Relaxed point defects in Ti8CN2 (C2/m)

Each is one defect in a periodic cell, named by the atoms that it adds and removes. Nearby atoms may have rearranged, and its site needn't be the most stable one. Unless it was free, the lattice is the bulk crystal's, which may come from another functional.

Co in place of one Ti atom (C6CoN12Ti47, net moment 2.1 μB), relaxed in r2SCAN:
66
Lattice="9.4513 0 0.0107 -4.6072 -3.5154 -9.0365 0.1185 7.0308 -9.0312" pbc="T T T"
C -4.467 3.515 -18.004
Ti -0.819 3.509 -16.92
N 1.23 3.514 -16.918
Ti 3.235 3.512 -16.881
Co -2.892 3.512 -14.762
Ti 3.964 2.043 -14.679
N -0.937 3.516 -14.655
Ti 1.193 3.513 -14.671
Ti -0.893 1.503 -14.62
C 0.159 0.022 -13.555
C 5.009 3.514 -13.611
Ti 1.161 1.479 -12.458
Ti 5.981 2.03 -12.525
Ti 5.978 5.001 -12.53
N -3.523 -0.018 -12.412
Ti -1.511 -0.035 -12.355
Ti 3.875 0.003 -12.428
Ti -0.832 3.52 -12.411
N 1.248 3.518 -12.433
Ti 3.288 3.519 -12.43
Ti 1.162 5.556 -12.446
Ti 1.809 -0.019 -10.21
N 3.82 -0.008 -10.157
Ti 5.884 -0.008 -10.153
N -0.903 3.529 -10.158
Ti 1.174 3.524 -10.169
Ti 6.535 3.537 -10.242
Ti 3.874 -2.054 -10.091
Ti -0.883 -1.47 -10.106
Ti -0.876 1.476 -10.128
Ti 3.85 2.043 -10.138
Ti 3.848 4.978 -10.131
Ti -0.847 5.572 -10.11
C 4.848 3.51 -9.054
C 0.117 0.005 -9.033
Ti 5.83 2.042 -7.955
Ti 1.075 -1.469 -7.925
Ti -1.574 0.025 -7.853
Ti 3.805 0.004 -7.891
N 5.87 -0.013 -7.89
Ti 1.103 1.476 -7.947
Ti -0.916 3.517 -7.903
N 1.15 3.529 -7.898
Ti 3.157 3.496 -7.864
Ti 5.803 4.982 -7.936
Ti 5.855 -2.068 -7.809
Ti 1.129 5.583 -7.817
Ti 1.73 -0.013 -5.693
Ti 6.456 3.531 -5.701
Ti 3.845 -2.043 -5.648
Ti -1.011 -1.502 -5.585
N 3.741 0.003 -5.643
Ti 5.82 0.072 -5.623
Ti -0.941 1.463 -5.601
Ti 3.786 2.054 -5.603
Ti 1.094 3.446 -5.63
N 8.467 3.513 -5.64
C 0.038 -0.02 -4.515
Ti 3.755 -0.007 -3.397
N 5.808 0.016 -3.366
Ti 1.032 1.452 -3.411
Ti 5.757 2.059 -3.423
Ti 7.823 0.031 -3.297
Ti 1.692 -0.003 -1.141
N 3.695 -0.006 -1.127
Ti 5.758 -0.002 -1.123

Co in place of one C atom (C5CoN12Ti48), relaxed in r2SCAN:
66
Lattice="9.4513 0 0.0107 -4.6072 -3.5154 -9.0365 0.1185 7.0308 -9.0312" pbc="T T T"
Ti -0.849 3.448 -16.953
N 1.128 3.49 -16.96
Ti 3.009 3.097 -16.935
Ti -2.855 3.512 -14.79
Ti 3.949 2.038 -14.68
N -0.862 3.513 -14.678
Ti 1.181 3.502 -14.656
Ti -0.841 1.454 -14.646
C 4.906 3.544 -13.585
Ti 1.176 1.465 -12.458
Ti 5.898 2.055 -12.488
Ti 5.907 4.985 -12.49
N -3.506 -0.001 -12.427
Ti -1.498 0.007 -12.376
Ti 3.878 -0.002 -12.425
Ti -0.868 3.513 -12.429
N 1.205 3.511 -12.436
Ti 3.217 3.514 -12.418
Ti 1.167 5.556 -12.42
Ti 1.831 -0.034 -10.228
N 3.853 -0.031 -10.165
Ti 5.921 0.068 -10.19
Ti -0.829 1.476 -10.157
Ti 3.838 2.023 -10.163
N -0.905 3.522 -10.186
Ti 1.176 3.503 -10.189
Ti 6.529 3.537 -10.216
Ti 3.802 4.97 -10.167
Ti 3.859 -2.044 -10.067
Ti -0.9 -1.467 -10.11
Ti -0.843 5.536 -10.141
C 4.793 3.501 -9.093
C 0.156 -0.018 -9.05
Ti -3.154 -1.802 -7.989
Ti 1.15 1.44 -7.962
Ti 1.202 5.493 -7.968
Co 4.67 -3.031 -7.935
Ti 1.121 -1.505 -7.95
Ti 3.87 -0.002 -7.91
N 5.938 0.136 -7.898
Ti 5.801 2.104 -7.944
Ti 3.143 3.448 -7.864
Ti -0.914 3.471 -7.922
N 1.138 3.466 -7.906
Ti 5.682 4.921 -7.934
Ti -1.478 0.242 -7.835
Ti 3.809 -2.073 -5.723
Ti 1.76 -0.01 -5.7
N 3.787 -0.028 -5.67
Ti 6.484 3.538 -5.707
Ti -0.933 -1.459 -5.624
Ti 5.864 0.047 -5.61
Ti -0.901 1.486 -5.558
Ti 3.807 2.035 -5.605
Ti 1.12 3.507 -5.639
N 8.503 3.522 -5.643
C 0.077 -0.016 -4.501
C 4.796 3.521 -4.522
Ti 3.738 -0.013 -3.406
N 5.814 -0.001 -3.381
Ti 1.063 1.458 -3.389
Ti 5.778 2.047 -3.431
Ti 7.839 0 -3.295
N 3.663 -0.009 -1.166
Ti 5.705 -0.027 -1.178
Ti 1.668 -0.012 -1.144

Co in place of one N atom (C6CoN11Ti48, net moment 0.8 μB), relaxed in r2SCAN:
66
Lattice="9.4513 0 0.0107 -4.6072 -3.5154 -9.0365 0.1185 7.0308 -9.0312" pbc="T T T"
Ti -0.774 3.516 -17.042
N 1.288 3.519 -16.943
Ti 3.316 3.526 -16.873
Ti -3.083 3.542 -14.959
Ti -0.823 1.369 -14.735
Ti 1.328 3.522 -14.732
Ti 3.888 2.044 -14.611
Co -1.012 3.526 -14.286
C 4.909 3.517 -13.537
Ti 1.132 1.5 -12.485
Ti 6.022 2.063 -12.53
Ti 6.014 4.97 -12.521
Ti 1.126 5.531 -12.492
Ti -1.498 -0.056 -12.351
N -3.507 0.014 -12.424
Ti 3.887 0.012 -12.422
N 1.244 3.515 -12.304
Ti 3.242 3.519 -12.335
Ti -0.809 3.516 -12.034
Ti 1.806 0.023 -10.229
N 3.817 0.014 -10.184
Ti 5.886 0.029 -10.169
Ti 6.506 3.508 -10.191
Ti 3.846 -2.03 -10.122
Ti -0.877 -1.475 -10.122
Ti -0.878 1.447 -10.095
Ti 3.866 2.051 -10.123
Ti 1.192 3.496 -10.082
Ti 3.857 4.983 -10.105
Ti -0.887 5.582 -10.092
N -0.914 3.513 -9.995
C 0.13 -0.017 -9.041
C 4.841 3.525 -9.029
Ti 5.852 -1.991 -8.035
Ti 1.134 -1.472 -7.956
Ti 1.133 5.527 -8.009
Ti 3.795 0.017 -7.916
N 5.858 0.033 -7.907
Ti -1.582 0.075 -7.879
Ti 1.097 1.441 -7.92
Ti 5.81 2.06 -7.921
Ti 3.152 3.43 -7.859
Ti -0.921 3.505 -7.881
N 1.145 3.485 -7.871
Ti 5.841 4.996 -7.931
Ti -0.931 -1.356 -5.72
Ti 1.756 0.032 -5.698
Ti 5.83 0.018 -5.656
Ti 1.104 3.494 -5.651
Ti 6.476 3.484 -5.688
Ti 3.771 -2.036 -5.581
N 3.766 -0.007 -5.644
Ti -0.941 1.485 -5.602
Ti 3.791 2.028 -5.592
N 8.485 3.525 -5.628
C 0.06 0.012 -4.516
C 4.784 3.508 -4.505
Ti 3.777 -0.007 -3.387
N 5.831 -0.011 -3.385
Ti 1.047 1.473 -3.429
Ti 5.778 2.047 -3.419
Ti 7.837 0.055 -3.314
Ti 1.694 -0.012 -1.228
N 3.711 -0.006 -1.18
Ti 5.786 -0.007 -1.122
C 0.026 0.009 -0.02
